Relaxed surfaces of CdBeMg2S4 (Pmn21)

Miller indices refer to the conventional cell with roughly a = 7.7 Å, b = 6.8 Å, c = 6.3 Å. A slab's termination, or an adsorbate's site, needn't be the most stable one. Unless it was free, the lattice is the bulk crystal's, which may come from another functional.

A (010) slab (4 Be, 4 Cd, 8 Mg and 16 S atoms), relaxed in r2SCAN+rVV10:
32
Lattice="6.329 0 0 0 7.8028 0 0 0 26.0626" pbc="T T F"
S 0.518 3.901 7.11
S 1.038 0 7.448
Cd 2.824 3.901 7.819
Be 2.896 0 8.047
Mg 0.055 1.953 8.422
Mg 0.055 5.85 8.422
S 3.909 1.727 8.531
S 3.909 6.076 8.531
S 0.767 2.172 10.806
S 0.767 5.63 10.806
Mg 3.199 1.933 10.892
Mg 3.199 5.87 10.892
Be 0.051 3.901 11.823
S 4.254 3.901 11.795
Cd 0.072 0 11.939
S 3.858 0 12.202
S 0.693 3.901 13.861
Cd 3.236 3.901 14.123
Be 3.216 0 14.239
S 1.089 0 14.268
Mg 0.035 1.969 15.171
Mg 0.035 5.834 15.171
S 3.931 1.729 15.257
S 3.931 6.074 15.257
S 0.744 2.174 17.531
S 0.744 5.629 17.531
Mg 3.219 1.948 17.64
Mg 3.219 5.855 17.64
Be 6.06 3.901 18.016
Cd 5.989 0 18.244
S 4.203 3.901 18.614
S 3.682 0 18.953

A (110) slab (6 Be, 6 Cd, 12 Mg and 24 S atoms), relaxed in r2SCAN+rVV10 with the first 20 atoms held:
48
Lattice="6.329 0 0 0 10.2873 0 0 0 29.0123" pbc="T T F"
Mg 3.151 7.386 11.475
S 0.717 7.219 11.652
Mg 6.316 2.93 12.275
S 3.881 2.729 12.413
S 1.026 0.821 12.843
Be 3.144 0.76 12.772
S 4.191 6.507 13.474
Be 6.309 6.568 13.545
S 0.717 4.599 13.904
Mg 3.151 4.398 14.042
S 3.881 0.109 14.664
Mg 6.316 10.229 14.842
S 0.615 7.89 15.084
Cd 3.155 8.011 15.224
Cd 6.32 3.686 16.177
S 3.779 3.807 16.318
Mg 3.151 1.468 16.56
S 0.717 1.301 16.737
Mg 6.316 7.299 17.36
S 3.881 7.098 17.498
S 3.789 8.678 7.266
Mg 6.129 8.654 7.574
S 1.024 6.648 7.671
Be 2.927 7.08 8.108
S 4.207 2.212 8.238
S 0.712 0.224 8.845
Mg 3.203 0.118 8.855
Be 6.036 2.005 8.946
S 3.876 6.009 9.598
Mg 0.009 5.854 9.689
S 0.622 3.501 10.004
Cd 3.191 3.56 10.059
Cd 6.29 9.581 11.153
S 3.756 9.744 11.193
Be 3.131 5.148 17.845
S 1.008 5.168 17.971
S 4.182 0.59 18.563
Be 6.314 0.707 18.69
S 0.704 8.98 18.973
Mg 3.142 8.77 19.178
S 3.894 4.506 19.758
Cd 2.855 2.238 19.857
Mg 0.008 4.224 20.038
S 0.512 1.875 20.324
Cd 6.055 7.725 20.935
Mg 2.859 6.055 21.32
S 3.71 8.246 21.449
S 0.619 5.646 21.903

A (120) slab (8 Be, 8 Cd, 16 Mg and 32 S atoms), relaxed in r2SCAN+rVV10:
64
Lattice="6.329 0 0 0 16.9848 0 0 0 26.654" pbc="T T F"
S 0.556 1.256 7.115
S 3.829 3.876 7.494
Cd 2.876 1.624 7.771
Mg 6.069 3.298 7.946
S 0.683 8.208 8.076
S 4.263 10.337 8.215
Mg 2.995 8.384 8.595
Be 6.121 9.867 8.804
S 1.083 14.753 8.911
Mg 0.076 16.922 9.073
S 3.92 16.818 9.261
Be 2.938 15.031 9.481
Mg 3.205 4.542 9.724
S 0.763 4.32 9.883
Cd 0.042 6.766 10.034
S 3.823 6.836 10.258
S 0.663 11.057 10.264
Cd 3.231 11.22 10.313
Mg 0.067 13.421 10.606
S 3.936 13.656 10.63
S 0.749 1.109 11.191
Mg 3.193 0.941 11.355
S 4.233 3.118 11.421
Be 0.029 3.107 11.485
Be 3.193 7.651 12.124
S 1.073 7.683 12.175
S 3.923 9.651 12.28
Mg 0.035 9.866 12.308
S 0.758 14.081 12.891
Mg 3.191 14.331 12.871
Cd 0.054 16.53 13.097
S 0.672 3.925 13.342
S 3.836 16.644 13.312
Cd 3.219 4.04 13.557
Mg 0.027 6.238 13.783
S 3.922 6.489 13.763
Mg 3.2 10.703 14.346
S 0.759 10.919 14.374
Be 0.029 12.918 14.53
S 4.237 12.887 14.479
S 1.068 0.466 15.233
Be 3.194 0.478 15.169
Mg 0.028 2.644 15.299
S 3.913 2.476 15.463
S 0.771 6.913 16.024
Mg 3.231 7.149 16.048
Cd 0.066 9.35 16.341
S 3.828 9.512 16.39
S 0.659 13.734 16.396
Cd 3.206 13.803 16.62
S 3.927 16.249 16.77
Mg 0.04 16.028 16.93
Be 6.103 5.538 17.173
S 0.756 3.751 17.392
Mg 3.241 3.648 17.581
S 4.247 5.816 17.743
Be 2.956 10.702 17.85
Mg 6.16 12.185 18.059
S 1.098 10.232 18.439
S 3.847 12.361 18.578
Mg 2.905 0.286 18.708
Cd 6.041 1.961 18.883
S 0.664 16.693 19.16
S 3.72 2.328 19.539

A (100) slab (4 Be, 4 Cd, 8 Mg and 16 S atoms), relaxed in r2SCAN+rVV10 with the first 16 atoms held:
32
Lattice="6.329 0 0 0 6.7041 0 0 0 28.2584" pbc="T T F"
S 0.717 4.527 11.091
Mg 6.316 2.203 11.296
Mg 3.151 4.501 11.334
S 3.881 2.178 11.538
Be 3.144 1.166 13.266
S 1.026 1.26 13.266
Cd 6.32 5.656 13.266
S 3.779 5.841 13.266
S 3.881 2.178 14.993
Mg 6.316 2.203 15.235
Mg 3.151 4.501 15.197
S 0.717 4.527 15.44
S 0.615 0.863 17.167
Cd 3.155 1.048 17.167
S 4.191 5.444 17.167
Be 6.309 5.538 17.167
S 3.802 2.077 7.116
S 0.65 4.625 7.521
Mg 6.06 2.441 7.715
Mg 2.966 4.206 7.692
S 0.601 0.877 9.341
Cd 3.156 1.06 9.334
S 4.18 5.439 9.347
Be 6.326 5.512 9.301
S 0.736 4.541 18.872
Mg 0.057 2.226 19.152
Mg 3.169 4.503 19.203
S 3.916 2.158 19.343
Be 2.922 0.85 20.603
Cd 6.087 6.025 20.675
S 1.058 1.335 21.155
S 3.704 5.791 21.173
